Relaxed structures from a DFT study of these cases:
- a Si dangling bond (backed by three N) with B in place of the Si near the interface of SiO2 on Si3N4
- a Si dangling bond (backed by three N) near the interface of SiO2 on Si3N4

They can include metastable forms and reference structures, such as a clean host or a free molecule. Learned potentials proposed many of the starting structures, and made any amorphous part.

A periodic cell (BH10N81O75Si96), relaxed in HSE06:
263
Lattice="11.3 0 0 0 11.3 0 0.0291 0.0511 25.4063" pbc="T T T"
Si 6.864 8.632 0.245
O 6.297 10.151 0.152
Si 3.211 9.73 0.316
O 10.494 10.587 0.32
O 9.012 5.894 0.364
N 1.786 6.468 0.359
N 10.714 7.869 0.44
Si 9.623 2.258 0.701
O 5.004 5.922 0.791
N 4.19 8.368 0.813
O 11.076 2.949 0.942
N 1.674 9.266 0.887
Si 1.149 2.032 1.065
Si 6.132 4.796 1.086
N 3.77 11.146 1.102
N 8.296 3.101 1.314
Si 3.477 3.838 1.344
Si 5.501 10.913 1.299
Si 10.004 6.618 1.416
N 6.263 1.038 1.641
O 2.547 2.553 1.695
N 5.088 3.517 1.737
N 9.256 0.873 1.827
N 6.621 7.969 1.83
Si 10.614 11.131 1.879
N 11.195 5.512 2.02
Si 1.516 6.136 1.981
Si 7.771 1.601 2.093
N 0.669 0.889 2.216
N 2.712 4.971 2.353
N 7.108 5.287 2.436
Si 5.026 8.418 2.376
Si 1.295 9.197 2.582
Si 5.513 2.159 2.739
Si 8.028 3.899 2.824
N 5.193 10.055 2.812
N 9.14 7.118 2.9
H 10.262 9.061 2.94
N 10.974 9.778 2.855
Si 3.745 11.021 2.897
Si 7.385 6.929 2.957
N 1.46 7.548 3.086
N 7.07 2.549 3.43
Si 10.967 4.625 3.475
H 3.613 6.881 3.458
N 2.369 10.187 3.525
N 4.296 1.27 3.646
N 0.861 3.428 3.749
N 4.389 7.483 3.682
Si 0.693 1.696 3.829
N 9.48 3.854 3.765
Si 2.364 4.241 3.859
H 9.722 1.896 4.121
N 10.45 1.282 4.45
Si 9.638 6.73 4.538
N 6.803 7.39 4.579
N 2.389 5.667 4.743
N 11.14 6.005 4.656
Si 1.324 6.923 4.731
N 1.941 1.142 4.906
N 3.409 3.527 5.009
Si 3.504 1.864 5.114
N 8.414 5.57 5.107
Si 1.869 10.719 5.11
H 7.415 2.472 5.214
Si 5.219 7.207 5.156
Si 9.013 4.045 5.482
N 0.303 10.415 5.693
Si 10.265 0.314 5.786
Si 7.763 6.862 5.92
N 9.245 7.789 5.853
N 8.051 2.729 5.978
Si 3.281 4.992 5.974
N 4.842 5.669 6.02
N 1.832 7.702 6.216
N 3.045 10.146 6.252
N 8.902 10.687 6.277
H 10.79 5.069 6.419
H 5.524 10.675 6.435
N 5.034 8.276 6.548
N 4.147 1.539 6.696
N 10.123 4.363 6.704
Si 3.328 8.525 6.801
Si 9.272 9.091 6.906
Si 4.251 11.137 6.981
N 10.704 0.864 7.325
N 2.253 5.177 7.386
Si 5.77 5.279 7.429
N 6.977 6.562 7.391
Si 0.324 10.646 7.401
Si 7.444 2.503 7.563
N 6.035 3.551 7.652
Si 1.8 6.801 7.747
N 7.663 9.17 7.733
Si 7.95 10.904 7.74
Si 6.298 8.141 7.84
N 6.772 0.882 7.916
N 10.727 9.295 7.985
N 1.606 0.225 8.147
Si 4.642 2.563 8.091
N 0.543 3.181 8.3
Si 10.213 3.832 8.288
N 3.137 7.698 8.33
Si 0.506 1.512 8.415
N 8.901 2.733 8.527
Si 1.917 4.086 8.656
N 4.189 10.852 8.707
N 4.882 5.548 8.846
N 3.23 3.107 8.893
N 0.55 6.957 8.939
Si 5.638 0.385 9.232
N 8.856 11.17 9.174
Si 0.21 8.601 9.335
Si 4.272 7.018 9.436
N 5.588 8.152 9.447
Si 2.567 10.982 9.434
Si 9.394 1.461 9.576
N 10.171 4.903 9.636
H 5.251 4.99 9.605
N 5.064 1.871 9.705
N 1.663 9.562 9.87
N 11.071 1.263 9.974
H 9.366 4.79 10.235
N 1.658 4.857 10.19
Si 0.198 5.797 10.234
N 6.447 10.66 10.285
Si 3.539 2.308 10.418
N 2.39 1.002 10.67
Si 8.037 11.182 10.66
Si 5.852 9.144 10.816
N 10.924 8.623 10.949
N 8.429 1.574 10.976
N 3.844 6.489 11.029
Si 0.645 0.857 11.371
Si 2.895 5.027 11.359
Si 1.19 9.214 11.477
N 3.649 3.482 11.715
N 11.118 6.362 11.871
B 10.418 7.667 11.934
O 7.049 8.742 11.869
N 4.47 9.171 11.902
N 8.703 10.752 12.212
Si 3.775 7.632 12.312
N 0.958 10.68 12.277
N 2.053 8.019 12.42
Si 9.086 1.169 12.48
N 10.786 1.592 12.593
O 2.193 5.415 12.784
O 5.627 4.717 12.9
H 9.702 9.184 12.894
Si 1.144 6.634 12.962
Si 7.412 9.935 12.951
N 6.088 11.064 13.009
N 9.684 8.173 13.056
Si 4.541 3.53 13.243
Si 4.619 10.235 13.307
O 3.275 11.113 13.527
O 5.415 2.231 13.602
O 8.05 1.641 13.658
N 4.697 7.037 13.722
O 7.521 6.708 13.774
Si 1.709 10.746 13.801
Si 6.526 1.135 13.944
Si 6.063 5.951 13.854
Si 0.127 1.888 14.13
O 1.206 3.079 14.192
Si 8.531 7.887 14.336
O 0.844 6.896 14.539
O 0.934 0.574 14.617
O 3.619 3.744 14.602
N 7.639 9.374 14.559
O 1.544 9.44 14.698
N 4.906 9.524 14.871
O 10.273 2.178 15.199
Si 4.555 7.898 15.215
O 6.262 5.172 15.271
O 6.468 0.478 15.44
Si 2.274 3.28 15.409
Si 1.559 8.033 15.465
Si 6.366 10.136 15.588
O 3.084 7.624 15.796
O 9.255 7.67 15.762
O 2.47 1.861 16.223
O 5.665 7.389 16.303
O 1.573 4.343 16.463
Si 6.395 5.974 16.662
Si 10.284 1.989 16.796
O 10.571 5.781 16.815
O 0.874 8.242 16.903
Si 9.374 6.81 17.129
O 8.8 1.536 17.165
O 6.236 9.936 17.207
O 0.138 0.969 17.255
O 7.89 6.149 17.253
Si 1.742 0.895 17.359
Si 0.257 4.653 17.403
O 10.617 3.361 17.541
O 2.016 10.576 17.487
O 5.568 5.113 17.707
Si 1.263 9.263 18.112
O 4.741 2.799 18.383
Si 8.023 1.774 18.548
O 9.697 7.579 18.535
O 7.335 3.238 18.604
Si 5.888 10.754 18.574
O 4.439 0.164 18.711
O 6.889 0.683 18.684
O 2.321 1.576 18.711
Si 5.866 3.913 18.726
O 11.141 9.728 18.742
O 0.628 5.087 18.899
Si 3.884 1.637 19.116
O 2.127 8.41 19.213
Si 10.003 8.859 19.504
O 9.091 1.477 19.712
O 8.581 9.57 19.757
O 6.062 9.826 19.898
O 5.786 4.646 20.155
O 3.858 6.558 20.21
Si 0.766 4.958 20.5
Si 2.529 7.463 20.487
O 3.951 2.085 20.667
O 1.866 3.796 20.724
Si 7.387 9.831 20.837
O 1.339 6.429 20.924
O 10.605 8.725 21.023
Si 4.866 5.605 21.072
Si 8.989 0.973 21.244
O 10.678 4.533 21.283
Si 3.161 3.221 21.501
O 7.679 11.313 21.48
O 10.247 11.336 21.617
O 2.898 8.435 21.74
O 4.032 4.516 21.94
O 8.984 2.391 22.031
O 5.802 6.526 21.986
O 7.273 8.702 21.995
Si 10.841 9.923 22.124
O 1.119 10.229 22.353
Si 10.056 3.544 22.454
O 2.678 2.455 22.814
Si 6.815 7.404 22.875
O 11.298 2.683 23.002
Si 2.191 9.191 22.971
O 8.092 6.489 23.287
O 10.138 9.431 23.492
Si 1.423 2.94 23.678
O 9.327 4.328 23.675
O 1.467 4.618 23.744
O 1.279 8.137 23.806
O 3.673 6.542 24.02
O 3.209 9.83 24.071
Si 8.335 5.358 24.435
N 6.11 7.794 24.391
Si 2.538 5.505 24.595
H 9.518 1.838 24.732
O 1.513 1.898 24.915
O 6.928 4.758 25.025
Si 4.708 7.166 25.138
Si 9.956 9.264 25.084
O 3.348 4.239 25.203
Si 1.071 7.988 25.395
O 8.436 8.892 25.352
